Relaxed surfaces of IrRh5As3 (I-4m2)

Miller indices refer to the conventional cell with roughly a = 4.0 Å, c = 17.1 Å. A slab's termination, or an adsorbate's site, needn't be the most stable one. Unless it was free, the lattice is the bulk crystal's, which may come from another functional.

A (103) slab (9 As, 3 Ir and 15 Rh atoms), relaxed in RPBE with the first 15 atoms held:
27
Lattice="4.0846 0 0 -2.0423 10.6118 0 0 0 22.6815" pbc="T T F"
Rh 2.042 1.191 6.03
Rh 0 4.714 6.032
Ir 2.042 8.252 6.118
As 0 2.364 6.743
As 2.042 5.882 6.746
As 0 9.449 6.735
Rh 0 0.022 7.621
Rh 2.042 3.528 7.615
Rh 0 7.067 7.633
Rh 0 2.357 9.255
Ir 2.042 5.895 9.256
Rh 0 9.434 9.257
As 0 0 10.09
As 2.042 3.537 10.09
As 0 7.074 10.09
Rh 2.043 1.173 10.92
Rh 0 4.715 10.925
Rh 2.042 8.257 10.923
Ir 2.044 3.535 12.567
Rh 0.001 7.075 12.561
Rh -2.041 10.607 12.56
As 2.044 1.175 13.429
As 0.002 4.712 13.436
As 2.044 8.253 13.43
Rh 0.002 2.352 14.139
Rh 2.044 5.898 14.135
Rh 0.002 9.429 14.131

A (103) slab with H added as an adsorbate (18 As, 1 H, 6 Ir and 30 Rh atoms), relaxed in RPBE with the first 30 atoms held:
55
Lattice="8.1692 0 0 -2.0423 10.6118 0 0 0 22.6815" pbc="T T F"
Rh 0 2.353 6.042
Rh 4.085 2.353 6.042
Rh 2.042 5.899 6.046
Rh 6.127 5.899 6.046
Rh 0 9.43 6.048
Rh 4.085 9.43 6.048
As 0 4.713 6.746
As 4.085 4.713 6.746
As 2.042 8.254 6.75
As 6.127 8.254 6.75
As 2.042 1.176 6.752
As 6.127 1.176 6.752
Ir 2.042 3.536 7.614
Ir 6.127 3.536 7.614
Rh 0 7.075 7.62
Rh 4.085 7.075 7.62
Rh -2.042 10.608 7.621
Rh 2.042 10.608 7.621
Rh 2.042 1.174 9.261
Rh 6.127 1.174 9.261
Rh 0 4.716 9.258
Rh 4.085 4.716 9.258
Rh 2.042 8.258 9.255
Rh 6.127 8.258 9.255
As 0 0 10.092
As 4.085 0 10.092
As 2.042 3.537 10.092
As 6.127 3.537 10.092
As 0 7.074 10.092
As 4.085 7.074 10.092
Rh 0 2.364 10.918
Rh 4.085 2.362 10.918
Ir 2.043 5.889 10.929
Ir 6.127 5.896 10.939
Rh -0.009 9.434 10.953
Rh 4.093 9.433 10.952
Rh 4.086 0.048 12.561
Rh 0 0.064 12.576
Rh 2.042 3.532 12.562
Rh 6.129 3.522 12.563
Rh 0.02 7.047 12.558
Rh 4.066 7.047 12.558
As 0.003 2.385 13.444
As 4.084 2.374 13.435
As 6.127 5.848 13.449
As 2.044 5.868 13.459
As 0.034 9.484 13.458
As 4.053 9.483 13.46
Ir 6.128 8.263 13.935
Ir 2.043 8.254 14.052
Rh 2.048 1.219 14.162
Rh 6.123 1.218 14.163
Rh 0.002 4.707 14.159
Rh 4.084 4.7 14.155
H 6.122 8.235 15.507

A (103) slab with H added as an adsorbate (18 As, 1 H, 6 Ir and 30 Rh atoms), relaxed in RPBE with the first 30 atoms held:
55
Lattice="8.1692 0 0 -2.0423 10.6118 0 0 0 22.6815" pbc="T T F"
Rh 2.042 1.191 6.03
Rh 6.127 1.191 6.03
Rh 0 4.714 6.032
Rh 4.085 4.714 6.032
Ir 2.042 8.252 6.118
Ir 6.127 8.252 6.118
As 0 2.364 6.743
As 4.085 2.364 6.743
As 2.042 5.882 6.746
As 6.127 5.882 6.746
As 0 9.449 6.735
As 4.085 9.449 6.735
Rh 0 0.022 7.621
Rh 4.085 0.022 7.621
Rh 2.042 3.528 7.615
Rh 6.127 3.528 7.615
Rh 0 7.067 7.633
Rh 4.085 7.067 7.633
Rh 0 2.357 9.255
Rh 4.085 2.357 9.255
Ir 2.042 5.895 9.256
Ir 6.127 5.895 9.256
Rh 0 9.434 9.257
Rh 4.085 9.434 9.257
As 0 0 10.09
As 4.085 0 10.09
As 2.042 3.537 10.09
As 6.127 3.537 10.09
As 0 7.074 10.09
As 4.085 7.074 10.09
Rh 2.042 1.171 10.925
Rh 6.127 1.176 10.919
Rh -0.001 4.714 10.925
Rh 4.085 4.713 10.921
Rh 2.035 8.258 10.938
Rh 6.134 8.258 10.939
Rh 4.088 0.005 12.572
Rh 8.165 0.007 12.573
Ir 2.041 3.546 12.562
Ir 6.128 3.531 12.565
Rh 0 7.043 12.571
Rh 4.084 7.057 12.558
As 2.042 1.217 13.428
As 6.127 1.188 13.443
As -0.004 4.705 13.441
As 4.087 4.707 13.436
As 2.07 8.233 13.436
As 6.099 8.235 13.436
Rh 4.085 2.363 14.148
Rh 2.049 5.88 14.145
Rh 6.119 5.881 14.145
Rh 0 9.382 14.053
Rh 4.084 9.432 14.119
Rh -0.001 2.363 14.151
H -0.007 8.754 15.487

A (103) slab with S added as an adsorbate (18 As, 6 Ir, 30 Rh and 1 S atoms), relaxed in RPBE with the first 30 atoms held:
55
Lattice="8.1692 0 0 -2.0423 10.6118 0 0 0 22.6815" pbc="T T F"
Rh 0 2.353 6.042
Rh 4.085 2.353 6.042
Rh 2.042 5.899 6.046
Rh 6.127 5.899 6.046
Rh 0 9.43 6.048
Rh 4.085 9.43 6.048
As 0 4.713 6.746
As 4.085 4.713 6.746
As 2.042 8.254 6.75
As 6.127 8.254 6.75
As 2.042 1.176 6.752
As 6.127 1.176 6.752
Ir 2.042 3.536 7.614
Ir 6.127 3.536 7.614
Rh 0 7.075 7.62
Rh 4.085 7.075 7.62
Rh -2.042 10.608 7.621
Rh 2.042 10.608 7.621
Rh 2.042 1.174 9.261
Rh 6.127 1.174 9.261
Rh 0 4.716 9.258
Rh 4.085 4.716 9.258
Rh 2.042 8.258 9.255
Rh 6.127 8.258 9.255
As 0 0 10.092
As 4.085 0 10.092
As 2.042 3.537 10.092
As 6.127 3.537 10.092
As 0 7.074 10.092
As 4.085 7.074 10.092
Rh -0.002 2.348 10.931
Ir 2.057 5.899 10.917
Ir 6.112 5.894 10.92
Rh 0 9.443 10.921
Rh 4.086 9.434 10.93
Rh 4.086 2.352 10.955
Rh -0.002 7.063 12.477
Rh 2 3.535 12.576
Rh 6.169 3.52 12.589
Rh 4.085 7.159 12.61
Rh 2.096 10.586 12.595
Rh 6.078 10.606 12.588
As 2.112 5.857 13.383
As 6.054 5.854 13.386
As -0.004 9.544 13.378
As 4.094 2.343 13.45
As -0.004 2.395 13.477
As 4.091 9.416 13.567
Rh 2.036 1.221 14.143
Rh 4.083 4.679 14.144
Rh 6.138 1.181 14.172
Rh -0.003 4.94 14.244
Ir 1.869 8.159 14.199
Ir 6.298 8.16 14.198
S 0 7.161 15.403
